Relaxed structures from a DFT study of Bi on Ta's site in Ta2O5 (C2/c)

They can include metastable forms and reference structures, such as a clean host or a free molecule. Learned potentials proposed many of the starting structures, and made any amorphous part.

A periodic cell (BiO120Ta47, charge -1, atomic moments summing to 0.9 μB), relaxed in r2SCAN:
168
Lattice="-12.8228 0 -0.0563 -3.7247 7.3006 -10.7666 -3.7247 -7.3006 -10.7666" pbc="T T T"
O -7.999 0.306 -20.208
O -10.632 -0.341 -19.525
O -13.124 0.26 -19.007
O -16.016 -0.258 -18.748
O -12.079 -2.092 -18.178
O -18.489 0.348 -18.045
Ta -10.235 -1.196 -17.604
Ta -16.644 1.251 -17.59
O -8.46 -0.501 -17.481
O -14.86 1.941 -17.493
Ta -6.688 -1.22 -17.388
Ta -13.09 1.229 -17.44
O -17.66 -2.097 -16.87
O -11.245 0.348 -16.864
O -17.666 2.801 -16.866
O -7.353 -2.722 -16.287
O -13.75 -0.274 -16.319
O -7.345 2.176 -16.287
O -10.242 -2.167 -16.034
O -16.635 0.27 -16.022
O -10.237 2.706 -16.023
O -12.745 -2.786 -15.501
O -12.737 2.077 -15.495
O -6.339 -0.36 -15.434
Ta -10.904 -3.668 -14.912
Ta -17.314 -1.238 -14.927
Ta -10.896 1.194 -14.92
Ta -17.315 3.646 -14.925
O -9.129 -4.379 -14.817
O -15.538 -1.946 -14.85
O -9.118 0.491 -14.824
O -15.544 2.926 -14.844
Ta -13.76 3.622 -14.768
Ta -7.353 -3.676 -14.708
Ta -13.762 -1.246 -14.746
Ta -7.345 1.201 -14.726
O -11.917 -0.343 -14.188
O -11.911 4.505 -14.187
O -5.519 -2.781 -14.137
O -5.505 2.093 -14.138
O -14.396 -4.525 -13.728
O -14.415 5.118 -13.667
O -8.026 -2.162 -13.609
O -14.436 0.27 -13.64
O -8.014 2.704 -13.606
O -17.327 -5.123 -13.37
O -17.319 -0.27 -13.359
O -17.323 4.616 -13.36
O -10.898 -2.7 -13.347
O -10.893 2.15 -13.346
O -7.015 -4.515 -12.77
O -13.399 -2.063 -12.823
O -7.006 0.352 -12.773
O -13.409 2.768 -12.817
O -7.009 5.227 -12.771
Ta -11.595 -6.064 -12.221
Ta -5.158 -3.623 -12.187
O -16.236 -2.856 -12.2
Ta -11.592 -1.197 -12.24
Ta -5.163 1.235 -12.197
O -16.21 1.94 -12.158
Ta -11.564 3.655 -12.233
Ta -5.167 6.124 -12.182
O -9.823 -5.346 -12.143
Ta -14.483 -3.654 -12.084
O -9.804 -0.485 -12.148
Ta -14.431 1.236 -12.073
O -9.791 4.372 -12.139
Ta -14.426 6.085 -12.089
Ta -8.049 -6.053 -12.041
Ta -8.034 -1.19 -12.044
Ta -8.016 3.676 -12.04
O -12.607 -4.524 -11.475
O -6.191 -2.085 -11.456
O -12.594 0.356 -11.491
O -6.18 2.781 -11.459
O -12.565 5.187 -11.524
O -15.217 -5.154 -11.246
O -15.107 4.55 -10.995
O -8.703 -2.685 -10.921
O -15.095 -0.267 -10.946
O -8.69 2.166 -10.927
O -8.71 7.035 -10.93
O -11.559 -7.034 -10.658
O -11.579 -2.139 -10.661
O -11.571 2.696 -10.657
O -5.166 -4.596 -10.617
O -5.171 0.277 -10.624
O -5.177 5.125 -10.638
O -14.011 6.797 -10.22
O -7.728 -5.198 -10.111
O -14.115 -2.802 -10.132
O -7.68 -0.34 -10.095
O -14.086 2.088 -10.121
O -7.678 4.522 -10.094
Ta -5.889 -6.096 -9.515
Ta -12.251 -3.645 -9.546
Ta -5.843 -1.232 -9.515
Ta -12.248 1.199 -9.542
Ta -5.836 3.631 -9.514
O -10.469 5.336 -9.458
Ta -12.25 6.063 -9.542
Bi -15.159 -6.109 -9.391
O -10.478 -4.356 -9.449
O -4.065 -1.924 -9.423
Ta -15.106 -1.239 -9.381
O -10.471 0.491 -9.448
Ta -8.698 1.203 -9.357
O -4.057 2.934 -9.411
Ta -15.1 3.642 -9.397
Ta -8.709 6.064 -9.361
Ta -8.708 -3.65 -9.349
O -6.858 -2.771 -8.773
O -13.27 -0.34 -8.807
O -6.853 2.089 -8.777
O -13.255 4.502 -8.805
O -13.181 -5.15 -8.716
O -9.364 2.709 -8.251
O -3.081 -4.42 -8.222
O -9.371 -2.145 -8.237
O -2.956 0.272 -8.212
O -2.925 5.16 -8.224
O -12.239 -2.658 -7.982
O -12.25 2.157 -7.967
O -5.835 4.606 -7.951
O -5.849 -5.122 -7.932
O -5.841 -0.264 -7.946
O -8.363 -4.517 -7.411
O -14.754 -2.055 -7.422
O -8.348 0.354 -7.411
O -14.763 2.782 -7.436
Ta -12.921 3.666 -6.857
Ta -6.505 -3.63 -6.828
Ta -12.916 -1.187 -6.849
Ta -6.509 1.236 -6.826
O -11.147 4.376 -6.767
O -4.754 -2.884 -6.679
Ta -9.367 -1.186 -6.66
O -11.141 -0.472 -6.749
O -4.733 1.945 -6.736
Ta -9.37 3.669 -6.676
Ta -2.969 -3.592 -6.616
Ta -2.956 1.239 -6.645
O -7.533 -2.081 -6.09
O -13.937 0.359 -6.113
O -7.524 2.783 -6.097
O -10.037 -2.707 -5.567
O -10.029 2.146 -5.59
O -3.622 -0.262 -5.524
O -12.918 -2.152 -5.279
O -6.509 0.269 -5.261
O -12.92 2.702 -5.286
O -2.607 -2.757 -4.661
O -9.02 -0.341 -4.725
O -2.612 2.088 -4.692
Ta -13.593 1.203 -4.167
Ta -7.19 -1.235 -4.142
O -11.815 0.503 -4.066
O -5.408 -1.932 -4.039
Ta -10.042 1.227 -3.989
Ta -3.637 -1.218 -3.947
O -1.789 -0.333 -3.365
O -8.189 2.086 -3.415
O -4.314 0.286 -2.85
O -7.193 -0.268 -2.575
O -9.7 0.349 -2.062
O -12.475 -0.504 -1.39
O -2.494 0.355 -0.708

A periodic cell (BiO50Ta19, charge +2), relaxed in r2SCAN:
70
Lattice="6.4114 -7.3006 0.0282 -7.7548 -2.4335 5.341 -5.068 -7.3006 -5.3974" pbc="T T T"
Bi -3.567 -6.09 -4.191
Ta -0.755 -13.401 -4.13
O -5.451 -6.914 -4.125
Ta -3.569 -10.913 -4
O -1.79 -14.941 -3.373
O -1.746 -10.083 -3.409
O -4.221 -9.381 -2.863
O -0.751 -12.441 -2.552
O -0.99 -7.521 -2.58
O -7.168 -9.971 -2.544
O -4.296 -5.291 -2.318
O -3.237 -11.761 -2.028
O 3.114 -9.488 -2.035
O -3.501 -6.559 -1.926
Ta -1.41 -10.913 -1.487
Ta -7.862 -8.467 -1.468
O -6.089 -12.553 -1.416
O 0.424 -10.295 -1.444
Ta -1.36 -5.982 -1.413
Ta -4.312 -13.247 -1.319
O -6.09 -7.773 -1.336
O 0.386 -5.326 -1.325
Ta -4.397 -8.639 -1.182
Ta 2.157 -6.091 -1.231
Ta 2.156 -10.894 -0.984
O -2.509 -14.239 -0.696
O -8.854 -11.814 -0.727
O -2.448 -9.353 -0.739
O 3.955 -6.975 -0.693
O -2.414 -4.488 -0.631
O -5.154 -14.837 -0.517
O -5.024 -10.094 -0.199
O 1.454 -7.602 -0.171
O 1.442 -2.734 -0.201
O -4.992 -5.112 -0.032
O -7.818 -14.324 0.122
O -1.445 -11.846 0.119
O -7.878 -9.432 0.125
O -1.459 -7.026 0.097
O -1.456 -2.18 0.145
O -3.999 -12.545 0.641
O -10.364 -10.225 0.577
O -3.958 -7.698 0.646
O 2.478 -5.206 0.684
O -3.959 -2.773 0.697
Ta -8.49 -10.954 1.195
Ta -2.1 -8.548 1.238
Ta -8.485 -6.043 1.165
O -0.322 -9.238 1.333
O -6.763 -6.845 1.304
Ta -2.035 -3.694 1.326
O -6.739 -11.691 1.351
O -0.276 -4.357 1.4
Ta -4.965 -11 1.486
Ta 1.406 -8.424 1.488
Ta -4.976 -6.186 1.458
O -3.137 -10.092 1.976
O -9.562 -7.565 1.964
O -3.118 -5.207 2.001
O -5.65 -9.466 2.506
O 0.768 -6.91 2.466
O -5.664 -4.653 2.494
O -2.105 -7.552 2.786
O -8.525 -5.128 2.77
O -4.638 -2.072 3.332
O -4.596 -6.969 3.361
Ta -2.749 -6.066 3.936
Ta -2.733 -10.951 3.953
O -0.984 -10.232 4.026
Ta -5.622 -3.662 4.02

A periodic cell (BiO120Ta47, charge +2), relaxed in r2SCAN:
168
Lattice="-12.8228 0 -0.0563 -3.7247 7.3006 -10.7666 -3.7247 -7.3006 -10.7666" pbc="T T T"
O -7.843 0.392 -20.266
O -10.594 -0.346 -19.548
O -13.098 0.285 -19.025
O -16.203 -0.222 -18.76
O -6.682 1.991 -18.432
O -12.079 -2.079 -18.175
O -18.711 0.74 -18.107
Ta -10.247 -1.213 -17.6
Ta -16.562 1.319 -17.6
O -8.481 -0.476 -17.483
O -14.816 1.992 -17.526
Ta -13.036 1.225 -17.449
Ta -6.786 -1.324 -17.294
O -17.684 -2.052 -16.902
O -11.245 0.355 -16.865
O -17.623 2.806 -16.819
O -13.769 -0.252 -16.352
O -7.43 -2.776 -16.313
O -16.664 0.285 -16.091
O -7.375 2.215 -16.133
O -10.239 -2.163 -16.021
O -10.204 2.704 -16.04
O -12.75 -2.768 -15.495
O -6.347 -0.364 -15.471
O -12.709 2.076 -15.501
Ta -10.922 -3.659 -14.91
O -15.535 -1.916 -14.871
Ta -17.317 -1.231 -14.939
Ta -10.873 1.217 -14.915
Ta -17.232 3.609 -14.873
O -9.14 -4.382 -14.793
Ta -13.764 -1.208 -14.776
O -9.122 0.462 -14.792
O -15.493 2.885 -14.822
Ta -13.707 3.615 -14.775
Ta -7.371 -3.721 -14.655
Ta -7.357 1.161 -14.632
O -5.522 -2.77 -14.164
O -11.909 -0.326 -14.187
O -11.913 4.516 -14.171
O -5.489 2.101 -14.111
O -14.399 -4.53 -13.719
O -14.441 5.12 -13.712
O -8.017 -2.157 -13.618
O -14.422 0.29 -13.647
O -8.028 2.683 -13.559
O -17.337 -5.121 -13.38
O -17.315 -0.246 -13.385
O -10.91 -2.686 -13.343
O -10.886 2.168 -13.338
O -17.298 4.613 -13.34
O -7.02 -4.511 -12.778
O -13.4 -2.035 -12.835
O -13.398 2.785 -12.806
O -7.001 5.226 -12.774
O -6.985 0.341 -12.744
Ta -11.552 -1.142 -12.27
Ta -11.599 -6.076 -12.231
Ta -5.14 -3.616 -12.198
O -16.222 -2.841 -12.233
Ta -5.138 1.247 -12.173
Ta -11.561 3.657 -12.212
Ta -5.164 6.117 -12.177
O -9.828 -5.35 -12.113
Ta -14.44 -3.555 -12.143
O -9.781 -0.47 -12.131
Ta -14.419 1.246 -12.068
O -16.196 1.956 -12.145
O -9.794 4.384 -12.11
Ta -14.444 6.05 -12.138
Ta -8.059 -6.047 -11.996
Ta -8.012 -1.213 -12.025
Ta -8.02 3.678 -12.014
O -12.641 -4.529 -11.49
O -6.184 -2.09 -11.464
O -12.585 0.366 -11.489
O -12.585 5.214 -11.477
O -6.17 2.782 -11.441
O -15.3 -5.122 -11.31
O -15.092 -0.269 -10.957
O -15.102 4.556 -10.998
O -8.703 -2.706 -10.935
O -8.688 2.169 -10.911
O -8.709 7.027 -10.932
O -11.591 -2.122 -10.682
O -11.609 -7.019 -10.637
O -5.15 -4.583 -10.623
O -5.143 0.265 -10.613
O -11.575 2.703 -10.64
O -5.18 5.139 -10.619
O -14.136 -2.82 -10.163
O -14.095 6.818 -10.191
O -7.685 -5.205 -10.106
O -7.671 -0.352 -10.091
O -14.091 2.095 -10.108
O -7.676 4.523 -10.079
Bi -15.051 -6.085 -9.609
Ta -12.221 -3.601 -9.608
Ta -5.84 -6.108 -9.537
O -10.476 -4.361 -9.464
Ta -5.828 -1.23 -9.508
Ta -12.254 1.196 -9.526
Ta -5.825 3.622 -9.501
Ta -12.238 6.05 -9.547
O -4.058 -1.967 -9.437
Ta -15.116 -1.238 -9.394
O -10.477 0.495 -9.435
Ta -8.696 1.194 -9.35
O -4.046 2.95 -9.387
Ta -15.091 3.658 -9.387
O -10.475 5.375 -9.402
Ta -8.679 6.065 -9.352
Ta -8.698 -3.648 -9.349
O -13.29 -5.137 -8.796
O -6.851 -2.783 -8.785
O -13.273 -0.366 -8.797
O -6.848 2.085 -8.766
O -13.247 4.506 -8.81
O -9.361 -2.157 -8.244
O -2.956 0.236 -8.201
O -9.36 2.708 -8.245
O -2.888 5.21 -8.203
O -5.827 -5.144 -7.965
O -12.253 -2.706 -7.992
O -12.261 2.158 -7.953
O -5.836 -0.279 -7.932
O -5.829 4.602 -7.935
O -14.776 -2.196 -7.473
O -8.318 -4.515 -7.419
O -8.347 0.346 -7.405
O -14.772 2.784 -7.432
Ta -6.497 -3.643 -6.853
Ta -12.91 -1.217 -6.854
Ta -12.924 3.672 -6.857
O -4.656 -3.015 -6.833
Ta -6.507 1.236 -6.823
O -11.151 4.378 -6.763
Ta -9.354 -1.194 -6.663
O -11.146 -0.518 -6.748
O -4.727 1.928 -6.732
Ta -9.374 3.662 -6.673
Ta -2.952 1.23 -6.647
Ta -2.912 -3.575 -6.39
O -7.497 -2.094 -6.099
O -13.938 0.325 -6.119
O -7.525 2.784 -6.085
O -10.004 -2.728 -5.578
O -10.031 2.148 -5.581
O -3.617 -0.277 -5.516
O -12.933 -2.18 -5.276
O -12.945 2.713 -5.286
O -6.507 0.274 -5.249
O -2.615 -2.771 -4.67
O -9.015 -0.351 -4.728
O -2.624 2.083 -4.692
Ta -13.591 1.198 -4.174
O -5.398 -1.941 -4.052
Ta -7.18 -1.228 -4.146
O -11.815 0.505 -4.072
Ta -10.041 1.216 -3.99
Ta -3.664 -1.152 -3.896
O -1.791 -0.337 -3.363
O -8.194 2.085 -3.4
O -4.338 0.316 -2.844
O -7.19 -0.275 -2.563
O -9.71 0.336 -2.054
O -12.472 -0.501 -1.403
O -2.485 0.359 -0.71

A periodic cell (BiO50Ta19, charge +2), relaxed in r2SCAN:
70
Lattice="6.4114 -7.3006 0.0282 -7.7548 -2.4335 5.341 -5.068 -7.3006 -5.3974" pbc="T T T"
O 0.977 -13.952 -4.466
Ta -0.929 -13.292 -4.123
Ta -3.644 -10.857 -4.019
Bi -3.39 -6.109 -3.774
O -1.764 -14.917 -3.359
O -1.762 -10.074 -3.377
O -4.268 -9.372 -2.891
O 2.07 -11.834 -2.816
O -0.755 -12.426 -2.513
O -7.171 -10.002 -2.535
O -0.799 -7.547 -2.548
O -3.276 -11.739 -2.072
O 3.164 -9.392 -1.987
O -3.272 -6.94 -1.872
Ta -1.347 -10.83 -1.471
Ta -7.843 -8.513 -1.462
O -6.066 -7.783 -1.39
Ta -4.173 -13.185 -1.341
O -6.025 -12.773 -1.277
O 0.398 -10.17 -1.3
Ta -1.325 -6.064 -1.309
Ta 2.157 -6.087 -1.307
O 0.394 -5.315 -1.283
Ta 2.167 -10.935 -1.193
Ta -4.325 -8.57 -1.213
O -8.836 -11.781 -0.749
O -2.427 -9.373 -0.699
O 3.924 -6.937 -0.701
O -2.413 -4.519 -0.663
O -2.632 -14.34 -0.625
O -4.94 -10.095 -0.187
O -4.933 -5.149 -0.178
O 1.453 -2.713 -0.229
O 1.449 -7.547 -0.124
O -5.918 -15.495 -0.049
O -8.013 -14.226 0.146
O -1.491 -11.882 0.073
O -7.821 -9.44 0.132
O -1.392 -7.042 0.228
O -1.416 -2.145 0.167
O -10.322 -10.184 0.605
O -4.016 -12.647 0.668
O -3.934 -7.686 0.664
O 2.412 -5.199 0.723
O -3.928 -2.763 0.686
Ta -8.469 -10.96 1.218
Ta -8.449 -6.029 1.209
O -6.726 -11.715 1.331
O -0.316 -9.266 1.349
Ta -2.098 -8.572 1.296
O -6.715 -6.812 1.267
Ta -2.096 -3.657 1.275
Ta -4.958 -11.025 1.444
Ta 1.432 -8.514 1.438
Ta -4.936 -6.122 1.391
O -0.316 -4.348 1.387
O -3.142 -10.111 1.973
O -3.092 -5.218 1.994
O -9.377 -7.596 2.079
O -5.675 -9.489 2.476
O -5.607 -4.601 2.451
O 0.779 -7.056 2.63
O -8.511 -5.113 2.783
O -2.129 -7.604 2.858
O -4.62 -6.959 3.33
O -4.603 -2.076 3.347
O -0.985 -10.285 3.924
Ta -2.771 -6.058 3.935
Ta -2.769 -10.922 3.965
Ta -5.615 -3.635 4.009

A periodic cell (BiO50Ta19, charge +2), relaxed in HSE06:
70
Lattice="6.4114 -7.3006 0.0282 -7.7548 -2.4335 5.341 -5.068 -7.3006 -5.3974" pbc="T T T"
Ta -0.875 -13.374 -4.142
O -5.6 -6.98 -4.054
Ta -3.618 -10.937 -3.966
Bi -3.743 -6.335 -4.017
O -1.764 -10.064 -3.376
O -1.834 -14.934 -3.343
O 2.86 -11.775 -2.903
O -4.279 -9.455 -2.852
O -0.875 -7.42 -2.692
O -0.755 -12.446 -2.563
O -7.194 -9.981 -2.572
O -3.234 -11.841 -2.003
O 3.137 -9.361 -1.966
O -3.359 -6.955 -2.039
Ta -1.432 -10.905 -1.531
O 0.434 -10.355 -1.467
Ta -7.866 -8.482 -1.474
O -6.096 -12.671 -1.367
Ta -1.455 -6.091 -1.365
O -6.088 -7.833 -1.341
Ta 2.09 -6.067 -1.266
O 0.299 -5.391 -1.349
Ta -4.332 -13.367 -1.206
Ta -4.343 -8.58 -1.234
Ta 2.202 -10.854 -1.039
O -8.862 -11.842 -0.727
O -2.43 -9.394 -0.715
O 3.917 -6.962 -0.682
O -2.466 -14.262 -0.603
O -2.432 -4.541 -0.593
O -5.039 -14.894 -0.241
O -4.923 -5.184 -0.228
O 1.461 -2.749 -0.16
O -4.962 -10.045 -0.145
O 1.438 -7.565 -0.123
O -7.856 -14.356 0.106
O -1.368 -11.78 0.143
O -7.855 -9.482 0.073
O -1.445 -7.071 0.139
O -1.474 -2.201 0.144
O -10.341 -10.205 0.549
O -3.926 -12.464 0.634
O -3.947 -7.67 0.637
O -3.977 -2.772 0.65
O 2.433 -5.211 0.681
Ta -8.447 -5.881 1.133
Ta -8.471 -10.958 1.166
O -6.731 -11.685 1.347
Ta -2.125 -8.585 1.263
O -6.766 -6.776 1.295
Ta -2.052 -3.701 1.313
O -0.343 -9.236 1.353
Ta -4.963 -6.129 1.367
O -0.306 -4.38 1.397
Ta -4.972 -10.961 1.468
Ta 1.382 -8.433 1.494
O -3.143 -10.076 2.014
O -3.138 -5.215 1.995
O -9.895 -7.346 2.187
O -5.638 -4.622 2.444
O -5.673 -9.46 2.511
O 0.756 -6.988 2.567
O -2.13 -7.578 2.795
O -8.525 -5.072 2.775
O -4.643 -6.974 3.322
O -4.638 -2.11 3.328
Ta -2.786 -6.106 3.922
Ta -2.769 -10.928 3.989
Ta -5.624 -3.691 4.01
O -0.978 -10.264 4.073

A periodic cell (BiO50Ta19), relaxed in HSE06:
70
Lattice="6.4114 -7.3006 0.0282 -7.7548 -2.4335 5.341 -5.068 -7.3006 -5.3974" pbc="T T T"
Ta -0.769 -13.401 -4.121
O -5.471 -6.874 -4.052
Ta -3.624 -10.972 -3.963
Bi -3.609 -6.082 -3.925
O -1.789 -14.939 -3.367
O -1.785 -10.072 -3.376
O 2.052 -11.808 -2.817
O -4.279 -9.465 -2.834
O -0.776 -12.422 -2.563
O -7.19 -9.99 -2.596
O -0.812 -7.539 -2.582
O -3.282 -11.828 -2.019
O 3.138 -9.385 -1.985
O -3.303 -6.94 -1.988
Ta -1.449 -10.939 -1.459
Ta -7.859 -8.506 -1.465
O -6.084 -12.659 -1.389
Ta -1.405 -6.05 -1.403
Ta -4.321 -13.396 -1.264
O 0.324 -10.239 -1.319
Ta -4.311 -8.54 -1.258
O -6.078 -7.837 -1.348
Ta 2.14 -6.076 -1.251
O 0.358 -5.378 -1.327
Ta 2.103 -10.911 -1.216
O -2.452 -14.266 -0.678
O -8.859 -11.834 -0.722
O -2.457 -9.389 -0.693
O 3.956 -6.958 -0.671
O -2.455 -4.526 -0.692
O -5.022 -14.899 -0.304
O -4.948 -5.131 -0.151
O -4.951 -10.021 -0.139
O 1.465 -7.574 -0.134
O 1.463 -2.719 -0.128
O -7.853 -14.34 0.096
O -1.459 -11.883 0.122
O -7.867 -9.474 0.091
O -1.452 -7.041 0.122
O -1.455 -2.177 0.118
O -10.352 -10.143 0.604
O -3.966 -12.532 0.668
O -3.951 -7.648 0.659
O 2.457 -5.21 0.688
O -3.951 -2.766 0.663
Ta -8.519 -10.964 1.219
Ta -8.501 -6.066 1.201
O -6.743 -11.651 1.324
Ta -2.114 -8.546 1.252
O -6.738 -6.777 1.307
O -0.338 -4.342 1.339
Ta -2.116 -3.666 1.255
Ta -4.966 -10.983 1.428
O -0.334 -9.208 1.353
Ta 1.44 -8.503 1.445
Ta -4.955 -6.103 1.403
O -3.128 -10.076 1.994
O -9.504 -7.612 1.999
O -3.127 -5.206 1.99
O -5.63 -9.476 2.534
O 0.797 -7.002 2.528
O -5.625 -4.62 2.528
O -2.126 -7.56 2.793
O -8.529 -5.114 2.766
O -4.617 -6.968 3.342
O -4.623 -2.101 3.338
Ta -2.777 -10.94 3.943
Ta -2.775 -6.073 3.935
O -0.998 -10.262 4.028
Ta -5.637 -3.647 4.08

A periodic cell (BiO50Ta19, charge -1, net moment 1 μB), relaxed in HSE06:
70
Lattice="6.4114 -7.3006 0.0282 -7.7548 -2.4335 5.341 -5.068 -7.3006 -5.3974" pbc="T T T"
Ta -0.802 -13.4 -4.123
O -5.588 -6.958 -4.071
Ta -3.625 -10.961 -3.962
Bi -3.669 -6.097 -3.971
O -1.817 -14.937 -3.352
O -1.771 -10.082 -3.385
O 2.017 -11.74 -2.813
O -4.264 -9.442 -2.841
O -0.766 -12.426 -2.553
O -7.185 -9.98 -2.595
O -0.816 -7.55 -2.587
O -3.269 -11.805 -2.034
O 3.147 -9.371 -1.976
O -3.283 -6.965 -1.869
Ta -1.443 -10.948 -1.453
Ta -7.855 -8.498 -1.46
O -6.087 -12.622 -1.411
Ta -1.44 -6.06 -1.409
Ta -4.335 -13.392 -1.281
O 0.317 -10.219 -1.293
Ta -4.298 -8.529 -1.251
O -6.074 -7.834 -1.338
Ta 2.12 -6.074 -1.259
O 0.344 -5.396 -1.316
Ta 2.098 -10.903 -1.217
O -8.833 -11.86 -0.753
O -2.455 -14.263 -0.672
O -2.45 -9.397 -0.68
O 3.939 -6.953 -0.68
O -2.459 -4.52 -0.679
O -5.054 -14.878 -0.415
O -4.938 -10.023 -0.131
O 1.468 -7.59 -0.145
O -4.943 -5.132 -0.148
O 1.459 -2.737 -0.146
O -7.846 -14.346 0.102
O -1.452 -11.886 0.123
O -7.846 -9.473 0.088
O -1.429 -7.04 0.145
O -1.455 -2.181 0.111
O -10.283 -10.22 0.548
O -3.965 -12.538 0.662
O -3.95 -7.662 0.689
O 2.428 -5.207 0.674
O -3.946 -2.755 0.691
Ta -8.523 -10.969 1.212
Ta -2.106 -8.546 1.246
Ta -8.508 -6.078 1.222
O -6.731 -11.657 1.305
O -6.734 -6.774 1.309
O -0.339 -4.326 1.344
Ta -2.122 -3.661 1.259
Ta -4.965 -10.988 1.432
O -0.33 -9.219 1.373
Ta -4.954 -6.106 1.406
Ta 1.436 -8.494 1.45
O -3.126 -10.073 2.001
O -9.448 -7.577 2.048
O -3.113 -5.215 1.985
O -5.643 -9.477 2.526
O 0.801 -6.963 2.487
O -5.605 -4.627 2.523
O -2.119 -7.571 2.798
O -8.515 -5.081 2.763
O -4.616 -6.975 3.343
O -4.623 -2.095 3.342
Ta -2.771 -10.926 3.949
Ta -2.758 -6.084 3.934
O -0.983 -10.259 4.041
Ta -5.624 -3.652 4.088

A periodic cell (BiO50Ta19, charge -2), relaxed in HSE06:
70
Lattice="6.4114 -7.3006 0.0282 -7.7548 -2.4335 5.341 -5.068 -7.3006 -5.3974" pbc="T T T"
Ta -0.848 -13.389 -4.124
O -5.719 -7.029 -4.121
Bi -3.749 -6.122 -3.995
Ta -3.631 -10.944 -3.947
O -1.756 -10.083 -3.391
O -1.854 -14.926 -3.327
O 1.997 -11.668 -2.801
O -4.246 -9.406 -2.842
O -7.182 -9.96 -2.592
O -0.816 -7.554 -2.579
O -0.753 -12.429 -2.536
O -3.26 -11.774 -2.047
O 3.15 -9.348 -1.964
O -3.26 -6.979 -1.756
Ta -7.855 -8.484 -1.45
O -6.093 -12.585 -1.421
Ta -1.444 -10.959 -1.444
Ta -1.477 -6.065 -1.404
Ta -4.35 -13.39 -1.279
O 0.305 -10.196 -1.268
O -6.068 -7.82 -1.332
Ta 2.098 -6.062 -1.263
O 0.329 -5.402 -1.298
Ta 2.089 -10.881 -1.21
Ta -4.292 -8.52 -1.227
O -8.813 -11.873 -0.779
O -2.459 -14.257 -0.661
O -2.444 -9.397 -0.661
O 3.916 -6.941 -0.693
O -2.467 -4.508 -0.664
O -5.082 -14.845 -0.478
O -4.929 -10.024 -0.123
O 1.467 -7.595 -0.15
O -4.941 -5.126 -0.143
O 1.458 -2.737 -0.148
O -7.85 -14.339 0.114
O -1.448 -11.884 0.127
O -7.822 -9.465 0.09
O -1.462 -2.185 0.1
O -1.406 -7.03 0.182
O -10.215 -10.265 0.502
O -3.963 -12.532 0.669
O -3.957 -7.669 0.722
O 2.392 -5.195 0.663
O -3.942 -2.739 0.724
Ta -8.523 -10.968 1.216
Ta -2.097 -8.535 1.242
Ta -8.524 -6.079 1.246
O -6.717 -11.655 1.294
O -6.737 -6.762 1.318
Ta -2.138 -3.649 1.266
Ta -4.961 -10.983 1.446
O -0.331 -9.224 1.4
Ta -4.959 -6.097 1.412
O -0.343 -4.297 1.355
Ta 1.43 -8.476 1.459
O -3.126 -10.062 2.014
O -3.103 -5.217 1.983
O -9.406 -7.549 2.1
O -5.659 -9.467 2.518
O 0.793 -6.928 2.461
O -5.59 -4.621 2.516
O -2.123 -7.578 2.81
O -8.51 -5.045 2.765
O -4.624 -6.971 3.347
O -4.622 -2.082 3.354
Ta -2.745 -6.089 3.938
Ta -2.765 -10.897 3.96
O -0.969 -10.251 4.064
Ta -5.606 -3.656 4.096

A periodic cell (BiO50Ta19, charge +1, net moment 1 μB), relaxed in HSE06:
70
Lattice="6.4114 -7.3006 0.0282 -7.7548 -2.4335 5.341 -5.068 -7.3006 -5.3974" pbc="T T T"
Ta -0.783 -13.392 -4.116
O -5.474 -6.868 -4.05
Ta -3.614 -10.924 -4.001
Bi -3.608 -6.147 -3.812
O -1.788 -14.93 -3.361
O -1.778 -10.057 -3.375
O 2.056 -11.807 -2.83
O -4.271 -9.441 -2.841
O -0.787 -12.406 -2.563
O -7.196 -9.998 -2.581
O -0.813 -7.534 -2.576
O -3.278 -11.773 -2.049
O 3.144 -9.391 -1.985
O -3.296 -6.957 -1.919
Ta -1.4 -10.897 -1.457
Ta -7.853 -8.521 -1.48
Ta -1.377 -6.057 -1.38
Ta -4.236 -13.26 -1.339
O -6.058 -12.724 -1.341
O 0.355 -10.22 -1.302
O -6.085 -7.831 -1.344
Ta 2.149 -6.073 -1.251
O 0.371 -5.362 -1.319
Ta 2.132 -10.923 -1.206
Ta -4.324 -8.572 -1.229
O -2.574 -14.311 -0.671
O -8.863 -11.828 -0.72
O -2.452 -9.392 -0.686
O 3.957 -6.955 -0.664
O -2.444 -4.524 -0.684
O -5.037 -14.976 -0.359
O -4.941 -5.139 -0.159
O 1.452 -2.698 -0.165
O -4.958 -10.051 -0.144
O 1.465 -7.556 -0.125
O -7.824 -14.349 0.096
O -1.489 -11.916 0.081
O -7.866 -9.466 0.09
O -1.441 -7.04 0.145
O -1.451 -2.174 0.123
O -10.36 -10.115 0.594
O -3.99 -12.554 0.654
O -3.956 -7.661 0.672
O 2.467 -5.181 0.687
O -3.947 -2.762 0.663
Ta -8.509 -10.951 1.214
Ta -8.52 -6.071 1.207
O -6.747 -11.651 1.336
Ta -2.117 -8.549 1.265
O -6.75 -6.774 1.291
Ta -2.108 -3.671 1.254
Ta -4.968 -10.993 1.446
O -0.332 -9.21 1.351
Ta 1.436 -8.507 1.439
Ta -4.962 -6.109 1.398
O -0.325 -4.327 1.357
O -3.132 -10.086 1.992
O -9.522 -7.625 2.009
O -3.118 -5.207 1.99
O -5.63 -9.476 2.535
O 0.804 -6.992 2.542
O -5.624 -4.613 2.506
O -2.128 -7.565 2.806
O -8.535 -5.121 2.763
O -4.612 -6.957 3.345
O -4.631 -2.091 3.329
Ta -2.777 -10.935 3.947
Ta -2.787 -6.078 3.937
O -1 -10.258 4.01
Ta -5.638 -3.633 4.049
